Relaxed structures: Pnma Ni2Ge(001) on Ama2 Sr2GeSe4(010)

4 cells of Ni2Ge(001) on 1 of Sr2GeSe4(010), with [010] along [001]; the film is strained by +1.8% and −1.8% in the plane and +0.4% along its normal. The learned potential PET-MAD placed the film on the substrate, for up to three pairs of terminations. DFT then relaxed up to 6 Å on each side of the interface, with the rest of the substrate held and the rest of the film rigid, and the same atoms of each slab alone.

The interface (40 Ge, 64 Ni, 32 Se and 16 Sr atoms), relaxed in r2SCAN+rVV10:
152
Lattice="7.4389 0 0 0 10.2944 0 0 0 48" pbc="T T F"
Sr 0.286 0.104 6.597
Se 5.981 2.559 6.714
Se 1.189 7.544 6.672
Sr 3.903 7.481 8.113
Se 2.924 4.494 8.211
Se 2.708 0.74 8.259
Ge 4.27 2.562 8.308
Ge 0.185 7.567 8.83
Se 6.202 9.454 8.931
Se 6.27 5.707 9.08
Sr 0.462 3.074 9.245
Se 5.234 2.413 10.476
Se 1.916 7.646 10.477
Sr 3.647 10.262 11.245
Sr 3.89 5.057 11.286
Se 1.979 2.574 11.981
Se 5.119 7.721 12.043
Sr 0.406 7.721 13.26
Se 6.375 0.625 13.545
Se 6.375 4.522 13.545
Ge 0.275 2.574 13.628
Ge 3.994 7.721 14.14
Se 2.655 5.773 14.224
Se 2.655 9.669 14.224
Sr 4.126 2.574 14.508
Se 1.399 2.574 15.725
Se 5.699 7.721 15.787
Sr 0.002 0 16.524
Sr 0.002 5.147 16.524
Se 5.699 2.574 17.261
Se 1.399 7.721 17.323
Sr 4.126 7.721 18.54
Se 2.655 0.625 18.824
Se 2.655 4.522 18.824
Ge 3.994 2.574 18.908
Ge 0.275 7.721 19.42
Se 6.375 5.773 19.503
Se 6.375 9.669 19.503
Sr 0.406 2.574 19.788
Se 5.119 2.574 21.005
Se 1.979 7.721 21.067
Sr 3.812 0.016 21.752
Sr 3.681 5.055 21.797
Se 5.063 7.674 22.658
Se 1.806 2.344 22.75
Sr 0.391 8.286 23.727
Se 5.983 0.401 24.081
Se 5.786 4.111 24.069
Ge 7.325 2.305 24.217
Se 2.547 5.833 24.486
Ge 3.983 7.662 24.799
Se 2.584 9.458 25.582
Sr 3.937 2.112 25.809
Sr 0.258 5.168 26.063
Se 5.875 7.465 26.309
Se 0.431 2.215 26.872
Ni 2.33 8.85 27.872
Ni 1.988 3.594 28.045
Ni 6.166 3.524 28.064
Ni 5.883 8.808 28.082
Ge 4.067 4.607 28.357
Ni 5.726 6.238 28.373
Ni 1.978 1.148 28.507
Ni 6.209 1.106 28.5
Ni 2.416 6.241 28.513
Ge 4.087 10.261 28.751
Ge 0.402 9.787 28.897
Ge 0.369 5.089 29.081
Ni 4.088 2.419 29.222
Ni 0.388 7.52 29.314
Ni 4.044 7.896 29.416
Ni 0.378 2.759 29.681
Ni 2.416 4.38 30.302
Ni 5.737 4.461 30.251
Ni 2.286 9.513 30.275
Ni 5.909 9.553 30.326
Ge 5.901 7.154 30.611
Ge 2.283 2.021 30.681
Ge 5.902 2.054 30.67
Ge 2.251 7.155 30.675
Ni 0.375 0.682 31.342
Ni 4.097 0.659 31.379
Ni 0.359 5.801 31.371
Ni 4.079 5.879 31.454
Ni 4.103 3.211 31.948
Ni 0.377 8.367 31.9
Ni 4.087 8.41 31.988
Ni 0.364 3.261 32.076
Ge 2.243 4.594 32.614
Ge 5.938 4.612 32.598
Ge 2.215 9.731 32.604
Ge 5.968 9.716 32.631
Ni 2.239 1.76 33.013
Ni 5.947 1.754 33.009
Ni 2.222 6.929 33.018
Ni 5.963 6.952 32.993
Ni 0.372 0.064 33.892
Ni 4.092 0.064 33.892
Ni 0.372 5.211 33.892
Ni 4.092 5.211 33.892
Ge 0.373 2.383 34.277
Ge 4.092 2.383 34.277
Ge 0.373 7.53 34.277
Ge 4.092 7.53 34.277
Ni 2.232 3.738 34.929
Ni 5.951 3.738 34.929
Ni 2.232 8.885 34.929
Ni 5.951 8.885 34.929
Ni 2.232 1.164 35.57
Ni 5.952 1.164 35.57
Ni 2.232 6.311 35.57
Ni 5.952 6.311 35.57
Ge 0.373 4.957 36.224
Ge 4.092 4.957 36.224
Ge 0.373 10.104 36.224
Ge 4.092 10.104 36.224
Ni 0.372 2.64 36.59
Ni 4.091 2.64 36.59
Ni 0.372 7.787 36.59
Ni 4.091 7.787 36.59
Ni 2.232 4.335 37.51
Ni 5.951 4.335 37.51
Ni 2.232 9.482 37.51
Ni 5.951 9.482 37.51
Ge 2.233 1.984 37.877
Ge 5.952 1.984 37.877
Ge 2.233 7.132 37.877
Ge 5.952 7.132 37.877
Ni 0.373 0.647 38.527
Ni 4.093 0.647 38.527
Ni 0.373 5.794 38.527
Ni 4.093 5.794 38.527
Ni 0.374 3.201 39.068
Ni 4.093 3.201 39.068
Ni 0.374 8.348 39.068
Ni 4.093 8.348 39.068
Ge 2.233 4.429 39.902
Ge 5.952 4.429 39.902
Ge 2.233 9.576 39.902
Ge 5.952 9.576 39.902
Ni 2.232 1.681 40.226
Ni 5.952 1.681 40.226
Ni 2.232 6.829 40.226
Ni 5.952 6.829 40.226
Ni 0.373 0.041 40.98
Ni 4.092 0.041 40.98
Ni 0.373 5.188 40.98
Ni 4.092 5.188 40.98
Ge 0.373 2.537 41.426
Ge 4.093 2.537 41.426
Ge 0.373 7.684 41.426
Ge 4.093 7.684 41.426

The slab of Ama2 Sr2GeSe4(010) alone (8 Ge, 32 Se and 16 Sr atoms), relaxed in r2SCAN+rVV10:
56
Lattice="7.4389 0 0 0 10.2944 0 0 0 33.6" pbc="T T F"
Sr 0.286 0.104 6.872
Se 1.189 7.544 6.946
Se 5.981 2.559 6.988
Sr 3.903 7.481 8.388
Se 2.708 0.74 8.534
Se 2.924 4.494 8.486
Ge 4.27 2.562 8.583
Ge 0.185 7.567 9.104
Se 6.202 9.454 9.206
Se 6.27 5.707 9.355
Sr 0.462 3.074 9.519
Se 5.234 2.413 10.751
Se 1.916 7.646 10.752
Sr 3.647 10.262 11.519
Sr 3.89 5.057 11.56
Se 1.979 2.574 12.255
Se 5.119 7.721 12.318
Sr 0.406 7.721 13.535
Se 6.375 0.625 13.819
Se 6.375 4.522 13.819
Ge 0.275 2.574 13.903
Ge 3.994 7.721 14.415
Se 2.655 5.773 14.498
Se 2.655 9.669 14.498
Sr 4.126 2.574 14.783
Se 1.399 2.574 16
Se 5.699 7.721 16.062
Sr 0.002 0 16.799
Sr 0.002 5.147 16.799
Se 5.699 2.574 17.535
Se 1.399 7.721 17.597
Sr 4.126 7.721 18.815
Se 2.655 0.625 19.099
Se 2.655 4.522 19.099
Ge 3.994 2.574 19.183
Ge 0.275 7.721 19.695
Se 6.375 5.773 19.778
Se 6.375 9.669 19.778
Sr 0.406 2.574 20.062
Se 5.119 2.574 21.28
Se 1.979 7.721 21.342
Sr 3.874 10.215 22.04
Sr 3.655 5.115 22.081
Se 5.238 7.578 22.846
Se 1.92 2.506 22.851
Sr 0.459 8.201 24.111
Se 6.263 0.556 24.252
Se 6.202 4.316 24.395
Ge 0.181 2.421 24.497
Ge 4.272 7.714 25.011
Se 2.707 5.885 25.057
Se 2.925 9.649 25.122
Sr 3.905 2.342 25.231
Se 5.974 7.681 26.627
Se 1.179 2.382 26.659
Sr 0.294 5.233 26.744

The strained slab of Pnma Ni2Ge(001) alone (32 Ge and 64 Ni atoms), relaxed in r2SCAN+rVV10:
96
Lattice="7.4389 0 0 0 10.2944 0 0 0 26.88" pbc="T T F"
Ni 2.156 3.579 6.781
Ni 6.011 3.579 6.782
Ni 2.293 8.726 6.781
Ni 5.874 8.726 6.781
Ni 2.071 1.163 7.215
Ni 6.096 1.163 7.216
Ni 2.376 6.31 7.215
Ni 5.791 6.311 7.214
Ge 4.084 4.757 7.382
Ge 0.364 5.074 7.351
Ge 0.364 9.904 7.379
Ge 4.084 10.221 7.355
Ni 4.083 2.459 7.961
Ni 0.364 7.607 7.96
Ni 0.364 2.761 8.148
Ni 4.084 7.907 8.148
Ni 2.229 4.42 9.01
Ni 5.938 4.421 9.01
Ni 2.217 9.566 9.01
Ni 5.951 9.565 9.01
Ge 2.225 2.045 9.35
Ge 5.943 2.046 9.35
Ge 2.223 7.192 9.349
Ge 5.945 7.191 9.349
Ni 4.084 0.682 10.034
Ni 0.365 5.83 10.035
Ni 0.364 0.7 10.056
Ni 4.083 5.847 10.055
Ni 4.084 3.24 10.582
Ni 0.365 3.269 10.649
Ni 0.364 8.388 10.582
Ni 4.084 8.416 10.649
Ge 2.232 4.619 11.304
Ge 5.936 4.618 11.304
Ge 2.217 9.765 11.304
Ge 5.951 9.766 11.304
Ni 2.23 1.811 11.693
Ni 5.938 1.811 11.693
Ni 2.219 6.959 11.693
Ni 5.949 6.958 11.693
Ni 0.365 0.113 12.564
Ni 4.084 0.113 12.564
Ni 0.365 5.26 12.564
Ni 4.084 5.26 12.564
Ge 0.365 2.432 12.95
Ge 4.085 2.432 12.95
Ge 0.365 7.579 12.95
Ge 4.085 7.579 12.95
Ni 2.224 3.786 13.602
Ni 5.944 3.786 13.602
Ni 2.224 8.934 13.602
Ni 5.944 8.934 13.602
Ni 2.225 1.212 14.242
Ni 5.944 1.212 14.242
Ni 2.225 6.359 14.242
Ni 5.944 6.359 14.242
Ge 0.365 5.005 14.896
Ge 4.085 5.005 14.896
Ge 0.365 10.153 14.896
Ge 4.085 10.153 14.896
Ni 0.364 2.689 15.262
Ni 4.083 2.689 15.262
Ni 0.364 7.836 15.262
Ni 4.083 7.836 15.262
Ni 2.224 4.384 16.183
Ni 5.944 4.384 16.183
Ni 2.224 9.531 16.183
Ni 5.944 9.531 16.183
Ge 2.225 2.033 16.55
Ge 5.944 2.033 16.55
Ge 2.225 7.18 16.55
Ge 5.944 7.18 16.55
Ni 0.366 0.696 17.199
Ni 4.085 0.696 17.199
Ni 0.366 5.843 17.199
Ni 4.085 5.843 17.199
Ni 0.366 3.25 17.74
Ni 4.086 3.25 17.74
Ni 0.366 8.397 17.74
Ni 4.086 8.397 17.74
Ge 2.225 4.478 18.574
Ge 5.945 4.478 18.574
Ge 2.225 9.625 18.574
Ge 5.945 9.625 18.574
Ni 2.225 1.73 18.899
Ni 5.944 1.73 18.899
Ni 2.225 6.877 18.899
Ni 5.944 6.877 18.899
Ni 0.365 0.09 19.653
Ni 4.085 0.09 19.653
Ni 0.365 5.237 19.653
Ni 4.085 5.237 19.653
Ge 0.366 2.586 20.098
Ge 4.085 2.586 20.098
Ge 0.366 7.733 20.098
Ge 4.085 7.733 20.098

The interface (40 Ge, 64 Ni, 32 Se and 16 Sr atoms), relaxed in r2SCAN+rVV10:
152
Lattice="7.4389 0 0 0 10.2944 0 0 0 48" pbc="T T F"
Sr 0.286 0.104 6.515
Se 5.981 2.559 6.632
Se 1.189 7.544 6.59
Sr 3.903 7.481 8.031
Se 2.924 4.494 8.13
Se 2.708 0.74 8.177
Ge 4.27 2.562 8.226
Ge 0.185 7.567 8.748
Se 6.202 9.454 8.849
Se 6.27 5.707 8.999
Sr 0.462 3.074 9.163
Se 5.234 2.413 10.395
Se 1.916 7.646 10.396
Sr 3.89 5.057 11.204
Sr 3.647 10.262 11.163
Se 1.979 2.574 11.899
Se 5.119 7.721 11.961
Sr 0.406 7.721 13.178
Se 6.375 0.625 13.463
Ge 0.275 2.574 13.546
Se 6.375 4.522 13.463
Se 2.655 5.773 14.142
Ge 3.994 7.721 14.058
Se 2.655 9.669 14.142
Sr 4.126 2.574 14.426
Se 1.399 2.574 15.643
Se 5.699 7.721 15.706
Sr 0.002 0 16.442
Sr 0.002 5.147 16.442
Se 5.699 2.574 17.179
Se 1.399 7.721 17.241
Sr 4.126 7.721 18.458
Se 2.655 0.625 18.743
Se 2.655 4.522 18.743
Ge 3.994 2.574 18.826
Ge 0.275 7.721 19.338
Se 6.375 5.773 19.422
Se 6.375 9.669 19.422
Sr 0.406 2.574 19.706
Se 5.119 2.574 20.923
Se 1.979 7.721 20.985
Sr 3.781 0.013 21.738
Sr 3.646 5.064 21.771
Se 5.148 7.63 22.461
Se 1.888 2.528 22.643
Sr 0.467 8.21 23.605
Se 6.167 0.471 23.825
Ge 7.421 2.394 24.041
Se 5.888 4.184 24.057
Se 2.634 5.925 24.639
Ge 4.152 7.74 24.606
Se 2.815 9.668 24.869
Sr 4.148 2.072 25.692
Se 6.089 7.659 26.005
Sr 0.279 5.071 26.218
Se 0.574 1.948 26.531
Ni 6.303 2.182 28.147
Ni 2.126 2.417 28.198
Ni 2.312 7.241 28.341
Ni 5.968 7.477 28.268
Ge 2.383 4.712 28.529
Ge 2.34 9.61 28.478
Ge 6 9.824 28.509
Ge 5.953 4.511 28.609
Ni 4.11 0.776 29.197
Ni 0.528 0.684 29.308
Ni 0.409 5.876 29.336
Ni 4.203 5.938 29.367
Ni 4.132 3.343 29.642
Ni 0.451 8.507 29.668
Ni 4.156 8.531 29.723
Ni 0.431 3.367 29.879
Ge 6.006 1.965 30.45
Ge 2.31 1.965 30.476
Ge 6.037 7.148 30.528
Ge 2.3 7.171 30.587
Ni 2.315 4.774 30.909
Ni 5.998 4.768 30.946
Ni 2.311 9.896 30.901
Ni 6.024 9.892 30.903
Ni 4.171 1.302 31.748
Ni 0.432 1.297 31.762
Ni 4.168 6.438 31.807
Ni 0.443 6.456 31.799
Ge 4.154 4.076 32.135
Ge 0.449 9.254 32.132
Ge 4.165 9.261 32.147
Ge 0.445 4.119 32.163
Ni 2.301 2.764 32.791
Ni 6.021 2.77 32.797
Ni 2.307 7.943 32.848
Ni 6.024 7.939 32.809
Ni 2.306 0.212 33.457
Ni 6.024 0.208 33.464
Ni 2.306 5.347 33.461
Ni 6.024 5.352 33.474
Ge 0.445 1.543 34.108
Ge 4.164 1.543 34.108
Ge 0.445 6.691 34.108
Ge 4.164 6.691 34.108
Ni 0.445 3.863 34.494
Ni 4.165 3.863 34.494
Ni 0.445 9.01 34.494
Ni 4.165 9.01 34.494
Ni 2.304 2.188 35.373
Ni 6.024 2.188 35.373
Ni 2.304 7.335 35.373
Ni 6.024 7.335 35.373
Ge 2.305 4.507 35.759
Ge 6.024 4.507 35.759
Ge 2.305 9.654 35.759
Ge 6.024 9.654 35.759
Ni 0.444 0.714 36.411
Ni 4.164 0.714 36.411
Ni 0.444 5.861 36.411
Ni 4.164 5.861 36.411
Ni 0.445 3.265 36.998
Ni 4.165 3.265 36.998
Ni 0.445 8.412 36.998
Ni 4.165 8.412 36.998
Ge 2.305 1.954 37.743
Ge 6.025 1.954 37.743
Ge 2.305 7.101 37.743
Ge 6.025 7.101 37.743
Ni 2.305 4.767 38.059
Ni 6.024 4.767 38.059
Ni 2.305 9.914 38.059
Ni 6.024 9.914 38.059
Ni 0.444 1.308 38.99
Ni 4.164 1.308 38.99
Ni 0.444 6.455 38.99
Ni 4.164 6.455 38.99
Ge 0.445 4.045 39.281
Ge 4.164 4.045 39.281
Ge 0.445 9.192 39.281
Ge 4.164 9.192 39.281
Ni 2.305 2.705 40.199
Ni 6.024 2.705 40.199
Ni 2.305 7.852 40.199
Ni 6.024 7.852 40.199
Ni 2.304 0.169 40.522
Ni 6.024 0.169 40.522
Ni 2.304 5.316 40.522
Ni 6.024 5.316 40.522
Ge 0.446 1.434 41.401
Ge 4.165 1.434 41.401
Ge 0.446 6.581 41.401
Ge 4.165 6.581 41.401
Ni 0.446 3.878 41.502
Ni 4.166 3.878 41.502
Ni 0.446 9.025 41.502
Ni 4.166 9.025 41.502

The strained slab of Pnma Ni2Ge(001) alone (32 Ge and 64 Ni atoms), relaxed in r2SCAN+rVV10:
96
Lattice="7.4389 0 0 0 10.2944 0 0 0 26.88" pbc="T T F"
Ni 6.036 2.246 6.864
Ni 2.316 2.251 6.864
Ni 2.316 7.393 6.864
Ni 6.036 7.398 6.864
Ge 2.316 4.672 6.979
Ge 6.036 4.669 6.98
Ge 2.316 9.816 6.979
Ge 6.036 9.819 6.979
Ni 0.458 0.816 7.825
Ni 4.175 0.817 7.824
Ni 0.455 5.963 7.825
Ni 4.177 5.964 7.825
Ni 0.456 3.434 8.165
Ni 4.176 3.435 8.163
Ni 0.457 8.582 8.163
Ni 4.176 8.582 8.163
Ge 2.317 2.06 9.084
Ge 6.035 2.061 9.084
Ge 2.315 7.209 9.084
Ge 6.036 7.208 9.084
Ni 2.316 4.796 9.396
Ni 6.035 4.796 9.397
Ni 2.316 9.943 9.397
Ni 6.036 9.943 9.396
Ni 0.456 1.332 10.297
Ni 4.176 1.328 10.298
Ni 0.457 6.476 10.298
Ni 4.176 6.479 10.298
Ge 0.457 4.143 10.64
Ge 4.176 4.145 10.641
Ge 0.456 9.293 10.641
Ge 4.176 9.29 10.64
Ni 2.317 2.832 11.338
Ni 6.035 2.833 11.338
Ni 2.315 7.98 11.338
Ni 6.037 7.979 11.338
Ni 2.316 0.244 11.966
Ni 6.036 0.244 11.966
Ni 2.316 5.391 11.966
Ni 6.036 5.392 11.966
Ge 0.456 1.584 12.618
Ge 4.176 1.584 12.618
Ge 0.456 6.731 12.618
Ge 4.176 6.731 12.618
Ni 0.457 3.903 13.004
Ni 4.176 3.903 13.004
Ni 0.457 9.05 13.004
Ni 4.176 9.05 13.004
Ni 2.316 2.228 13.884
Ni 6.035 2.228 13.884
Ni 2.316 7.375 13.884
Ni 6.035 7.375 13.884
Ge 2.316 4.547 14.269
Ge 6.036 4.547 14.269
Ge 2.316 9.694 14.269
Ge 6.036 9.694 14.269
Ni 0.456 0.754 14.922
Ni 4.175 0.754 14.922
Ni 0.456 5.902 14.922
Ni 4.175 5.902 14.922
Ni 0.457 3.305 15.508
Ni 4.176 3.305 15.508
Ni 0.457 8.452 15.508
Ni 4.176 8.452 15.508
Ge 2.317 1.994 16.253
Ge 6.036 1.994 16.253
Ge 2.317 7.141 16.253
Ge 6.036 7.141 16.253
Ni 2.316 4.807 16.57
Ni 6.036 4.807 16.57
Ni 2.316 9.954 16.57
Ni 6.036 9.954 16.57
Ni 0.456 1.348 17.501
Ni 4.175 1.348 17.501
Ni 0.456 6.495 17.501
Ni 4.175 6.495 17.501
Ge 0.456 4.085 17.791
Ge 4.176 4.085 17.791
Ge 0.456 9.232 17.791
Ge 4.176 9.232 17.791
Ni 2.316 2.745 18.709
Ni 6.036 2.745 18.709
Ni 2.316 7.892 18.709
Ni 6.036 7.892 18.709
Ni 2.316 0.209 19.033
Ni 6.035 0.209 19.033
Ni 2.316 5.356 19.033
Ni 6.035 5.356 19.033
Ge 0.457 1.474 19.911
Ge 4.177 1.474 19.911
Ge 0.457 6.622 19.911
Ge 4.177 6.622 19.911
Ni 0.458 3.918 20.012
Ni 4.177 3.918 20.012
Ni 0.458 9.065 20.012
Ni 4.177 9.065 20.012

The interface (40 Ge, 64 Ni, 32 Se and 16 Sr atoms), relaxed in r2SCAN+rVV10:
152
Lattice="7.4389 0 0 0 10.2944 0 0 0 48" pbc="T T F"
Sr 0.286 0.104 6.523
Se 5.981 2.559 6.64
Se 1.189 7.544 6.598
Sr 3.903 7.481 8.039
Se 2.924 4.494 8.138
Se 2.708 0.74 8.185
Ge 4.27 2.562 8.234
Ge 0.185 7.567 8.756
Se 6.202 9.454 8.857
Se 6.27 5.707 9.006
Sr 0.462 3.074 9.171
Se 5.234 2.413 10.402
Se 1.916 7.646 10.403
Sr 3.89 5.057 11.212
Sr 3.647 10.262 11.171
Se 1.979 2.574 11.907
Se 5.119 7.721 11.969
Sr 0.406 7.721 13.186
Se 6.375 0.625 13.471
Se 6.375 4.522 13.471
Ge 0.275 2.574 13.554
Se 2.655 5.773 14.15
Ge 3.994 7.721 14.066
Se 2.655 9.669 14.15
Sr 4.126 2.574 14.434
Se 1.399 2.574 15.651
Se 5.699 7.721 15.714
Sr 0.002 0 16.45
Sr 0.002 5.147 16.45
Se 5.699 2.574 17.187
Se 1.399 7.721 17.249
Sr 4.126 7.721 18.466
Se 2.655 0.625 18.75
Ge 3.994 2.574 18.834
Se 2.655 4.522 18.75
Ge 0.275 7.721 19.346
Se 6.375 5.773 19.43
Se 6.375 9.669 19.43
Sr 0.406 2.574 19.714
Se 5.119 2.574 20.931
Se 1.979 7.721 20.993
Sr 3.822 10.282 21.741
Sr 3.562 5.029 21.792
Se 1.863 2.459 22.56
Se 5.04 7.556 22.677
Sr 0.37 8.231 23.546
Se 5.991 4.155 23.902
Se 6.173 0.44 24.06
Ge 0.074 2.346 24.13
Se 2.328 5.935 24.594
Ge 3.788 7.774 24.678
Se 2.636 9.805 24.692
Sr 4.061 2.204 25.491
Sr 7.258 5.411 26.211
Se 1.152 2.536 26.401
Se 5.379 7.719 26.515
Ge 1.345 9.096 28.079
Ge 5.09 3.977 28.158
Ge 5.132 9.643 28.153
Ge 1.523 4.338 28.408
Ni 1.37 1.218 28.456
Ni 5.135 6.363 28.456
Ni 5.099 1.577 28.614
Ni 1.425 6.663 28.673
Ni 3.194 9.982 29.342
Ni 6.953 4.881 29.431
Ni 7.009 10.051 29.397
Ni 3.368 4.982 29.49
Ge 3.354 7.362 29.649
Ge 3.18 2.052 29.724
Ge 7.039 2.127 29.717
Ge 6.919 7.269 29.687
Ni 5.148 8.62 30.389
Ni 1.421 3.395 30.509
Ni 5.105 3.363 30.496
Ni 1.389 8.524 30.494
Ni 1.408 0.808 31.034
Ni 5.153 5.996 31.039
Ni 5.117 0.832 31.106
Ni 1.403 5.96 31.108
Ge 6.982 4.625 31.749
Ge 3.271 9.765 31.704
Ge 6.982 9.782 31.727
Ge 3.277 4.64 31.768
Ni 3.257 2.286 32.091
Ni 6.992 2.274 32.094
Ni 3.276 7.417 32.057
Ni 6.989 7.436 32.077
Ni 1.404 3.989 33.019
Ni 5.133 4.003 33.006
Ni 5.122 9.138 32.991
Ni 1.414 9.17 32.992
Ge 1.41 1.663 33.365
Ge 5.125 1.687 33.377
Ge 5.13 6.823 33.363
Ge 1.412 6.852 33.374
Ni 3.269 0.338 34.032
Ni 6.989 0.338 34.032
Ni 3.269 5.485 34.032
Ni 6.989 5.485 34.032
Ni 3.269 2.912 34.669
Ni 6.988 2.912 34.669
Ni 3.269 8.059 34.669
Ni 6.988 8.059 34.669
Ge 1.409 4.266 35.323
Ge 5.128 4.266 35.323
Ge 1.409 9.413 35.323
Ge 5.128 9.413 35.323
Ni 1.409 1.438 35.709
Ni 5.129 1.438 35.709
Ni 1.409 6.585 35.709
Ni 5.129 6.585 35.709
Ni 3.268 4.91 36.588
Ni 6.988 4.91 36.588
Ni 3.268 10.057 36.588
Ni 6.988 10.057 36.588
Ge 3.269 2.095 36.972
Ge 6.988 2.095 36.972
Ge 3.269 7.242 36.972
Ge 6.988 7.242 36.972
Ni 1.408 3.457 37.655
Ni 5.127 3.457 37.655
Ni 1.408 8.605 37.655
Ni 5.127 8.605 37.655
Ni 1.41 0.9 38.255
Ni 5.129 0.9 38.255
Ni 1.41 6.047 38.255
Ni 5.129 6.047 38.255
Ge 3.268 4.678 38.909
Ge 6.988 4.678 38.909
Ge 3.268 9.825 38.909
Ge 6.988 9.825 38.909
Ni 3.27 2.353 39.266
Ni 6.989 2.353 39.266
Ni 3.27 7.5 39.266
Ni 6.989 7.5 39.266
Ni 1.409 4.12 40.223
Ni 5.128 4.12 40.223
Ni 1.409 9.267 40.223
Ni 5.128 9.267 40.223
Ge 1.41 1.807 40.874
Ge 5.129 1.807 40.874
Ge 1.41 6.955 40.874
Ge 5.129 6.955 40.874
Ni 3.269 0.444 41.028
Ni 6.989 0.444 41.028
Ni 3.269 5.591 41.028
Ni 6.989 5.591 41.028
Ni 3.268 3.16 41.496
Ni 6.988 3.16 41.496
Ni 3.268 8.307 41.496
Ni 6.988 8.307 41.496

The strained slab of Pnma Ni2Ge(001) alone (32 Ge and 64 Ni atoms), relaxed in r2SCAN+rVV10:
96
Lattice="7.4389 0 0 0 10.2944 0 0 0 26.88" pbc="T T F"
Ge 1.404 9.256 6.748
Ge 5.125 9.259 6.747
Ge 1.405 4.066 6.752
Ge 5.123 4.064 6.753
Ni 1.405 1.367 7.226
Ni 5.124 1.37 7.225
Ni 1.405 6.469 7.238
Ni 5.124 6.465 7.238
Ni 3.264 4.869 7.999
Ni 6.984 4.867 7.998
Ni 3.265 10.037 7.993
Ni 6.984 10.04 7.993
Ge 3.264 2.11 8.316
Ge 6.984 2.113 8.314
Ge 3.265 7.247 8.307
Ge 6.984 7.245 8.308
Ni 1.405 3.381 9.085
Ni 5.123 3.381 9.085
Ni 1.404 8.524 9.062
Ni 5.125 8.524 9.062
Ni 1.405 0.784 9.694
Ni 5.123 0.784 9.693
Ni 1.404 5.931 9.702
Ni 5.125 5.931 9.703
Ge 3.264 4.593 10.333
Ge 6.984 4.592 10.333
Ge 3.265 9.739 10.324
Ge 6.984 9.74 10.324
Ni 3.264 2.241 10.69
Ni 6.984 2.24 10.689
Ni 3.264 7.391 10.685
Ni 6.984 7.393 10.686
Ni 1.405 3.962 11.612
Ni 5.124 3.962 11.612
Ni 1.405 9.113 11.605
Ni 5.124 9.113 11.605
Ge 1.405 1.642 11.976
Ge 5.124 1.642 11.976
Ge 1.405 6.794 11.977
Ge 5.124 6.794 11.977
Ni 3.265 0.295 12.638
Ni 6.984 0.295 12.638
Ni 3.265 5.442 12.638
Ni 6.984 5.442 12.638
Ni 3.264 2.869 13.276
Ni 6.984 2.869 13.276
Ni 3.264 8.016 13.276
Ni 6.984 8.016 13.276
Ge 1.404 4.223 13.93
Ge 5.124 4.223 13.93
Ge 1.404 9.37 13.93
Ge 5.124 9.37 13.93
Ni 1.405 1.395 14.316
Ni 5.124 1.395 14.316
Ni 1.405 6.542 14.316
Ni 5.124 6.542 14.316
Ni 3.264 4.867 15.195
Ni 6.983 4.867 15.195
Ni 3.264 10.014 15.195
Ni 6.983 10.014 15.195
Ge 3.264 2.052 15.579
Ge 6.984 2.052 15.579
Ge 3.264 7.199 15.579
Ge 6.984 7.199 15.579
Ni 1.403 3.414 16.262
Ni 5.122 3.414 16.262
Ni 1.403 8.562 16.262
Ni 5.122 8.562 16.262
Ni 1.405 0.857 16.862
Ni 5.125 0.857 16.862
Ni 1.405 6.004 16.862
Ni 5.125 6.004 16.862
Ge 3.264 4.635 17.516
Ge 6.983 4.635 17.516
Ge 3.264 9.782 17.516
Ge 6.983 9.782 17.516
Ni 3.265 2.31 17.872
Ni 6.985 2.31 17.872
Ni 3.265 7.457 17.872
Ni 6.985 7.457 17.872
Ni 1.404 4.077 18.83
Ni 5.124 4.077 18.83
Ni 1.404 9.224 18.83
Ni 5.124 9.224 18.83
Ge 1.405 1.764 19.481
Ge 5.125 1.764 19.481
Ge 1.405 6.912 19.481
Ge 5.125 6.912 19.481
Ni 3.264 0.401 19.635
Ni 6.984 0.401 19.635
Ni 3.264 5.548 19.635
Ni 6.984 5.548 19.635
Ni 3.263 3.117 20.103
Ni 6.983 3.117 20.103
Ni 3.263 8.264 20.103
Ni 6.983 8.264 20.103
